Relaxed structures: MgTe/Hg0.125Cd0.875Te on MgTe(001)

Each layer is strained to the substrate's lattice, and an alloy is one quasirandom cell.

Bulk Hg0.125Cd0.875Te, strained in its (001) plane (Hg0.125Cd0.875Te), relaxed in r2SCAN+rVV10:
{"group": "C2", "cell": {"a": 12.904, "b": 12.904, "c": 13.261, "beta": 90.0}, "sites": [["Cd", "4c", 0.1249, 0.125, 0.1249], ["Cd", "4c", 0.1249, 0.3751, 0.3751], ["Cd", "4c", 0.1249, 0.6249, 0.6249], ["Cd", "4c", 0.1249, 0.3749, 0.875], ["Cd", "4c", 0.1251, 0.8749, 0.3751], ["Cd", "4c", 0.1251, 0.1251, 0.625], ["Cd", "4c", 0.1251, 0.625, 0.1252], ["Hg", "4c", 0.1251, 0.875, 0.8749], ["Te", "2a", 0, 0.25, 0], ["Te", "2a", 0, 0.7495, 0], ["Te", "2b", 0, 0.25, 0.5], ["Te", "2b", 0, 0.75, 0.5], ["Te", "4c", 0, 0.5, 0.75], ["Te", "4c", 0.0003, 0.0003, 0.2503], ["Te", "4c", 0.2496, 0.2496, 0.2504], ["Te", "4c", 0.2497, 0.5003, 0.9997], ["Te", "4c", 0.25, 0, 0.5], ["Te", "4c", 0.25, 0.25, 0.75]]}

A superlattice of the two layers (20 Cd, 4 Hg, 24 Mg and 48 Te atoms), relaxed in r2SCAN:
96
Lattice="9.1245 0 0 0 9.1245 0 0 0 39.2469" pbc="T T T"
Mg 4.563 4.565 0.83
Mg 9.123 4.565 0.829
Mg 4.563 9.122 0.829
Mg 9.123 9.122 0.829
Te 2.281 0 2.435
Te 6.843 0 2.435
Te 2.281 4.563 2.435
Te 6.843 4.563 2.436
Mg 2.281 2.281 4.042
Mg 6.844 2.281 4.042
Mg 2.281 6.844 4.043
Mg 6.844 6.844 4.043
Te 0 2.281 5.649
Te 4.562 2.281 5.649
Te 4.562 6.844 5.65
Te 0 6.844 5.65
Mg 0 0 7.257
Mg 4.562 0 7.257
Mg 0 4.562 7.257
Mg 4.562 4.562 7.257
Te 2.281 0 8.865
Te 6.844 0 8.865
Te 2.281 4.562 8.865
Te 6.844 4.562 8.864
Mg 2.281 2.281 10.471
Mg 6.844 2.281 10.471
Mg 2.281 6.843 10.471
Mg 6.844 6.843 10.471
Te 0 2.281 12.078
Te 4.563 2.281 12.077
Te 0 6.843 12.078
Te 4.563 6.843 12.077
Mg 0 0 13.683
Mg 4.563 0 13.683
Mg 0 4.562 13.683
Mg 4.563 4.562 13.682
Te 2.282 0 15.288
Te 6.843 0 15.288
Te 2.282 4.562 15.288
Te 6.844 4.562 15.289
Mg 2.284 2.28 16.892
Mg 6.841 2.28 16.893
Mg 2.285 6.844 16.891
Mg 6.841 6.844 16.892
Te 0.001 2.29 18.479
Te 4.562 2.282 18.486
Te 0.001 6.831 18.478
Te 4.563 6.843 18.486
Cd 4.56 0.002 20.156
Cd 0.002 4.56 20.163
Cd 4.561 4.562 20.16
Hg 0 9.123 20.155
Te 2.286 0 21.828
Te 2.282 4.562 21.825
Te 6.843 4.569 21.821
Te 6.839 9.118 21.823
Cd 2.279 2.282 23.485
Hg 6.843 2.281 23.489
Cd 2.28 6.842 23.488
Cd 6.845 6.842 23.493
Te 0.006 2.281 25.158
Te 4.554 2.281 25.158
Te 0.001 6.844 25.154
Te 4.562 6.845 25.152
Cd -0.001 4.564 26.817
Cd 4.563 4.565 26.816
Cd -0.001 9.123 26.817
Cd 4.563 9.123 26.817
Te 2.281 0 28.481
Te 6.843 0 28.481
Te 2.281 4.563 28.481
Te 6.843 4.562 28.48
Cd 2.283 2.281 30.145
Cd 6.841 2.28 30.144
Cd 2.284 6.844 30.145
Cd 6.841 6.844 30.145
Te 0 2.287 31.805
Te 4.562 2.282 31.81
Te 0 6.835 31.805
Te 4.563 6.843 31.811
Hg 0 -0.001 33.474
Cd 4.56 0.002 33.471
Cd 0.002 4.559 33.479
Cd 4.56 4.561 33.475
Te 2.287 0 35.144
Te 2.281 4.563 35.14
Te 6.843 4.568 35.137
Te 6.837 9.12 35.141
Cd 2.279 2.283 36.803
Hg 6.842 2.281 36.808
Cd 2.28 6.842 36.807
Cd 6.845 6.842 36.811
Te 0.008 2.282 38.487
Te 4.551 2.282 38.488
Te 0.001 6.844 38.481
Te 4.562 6.844 38.481
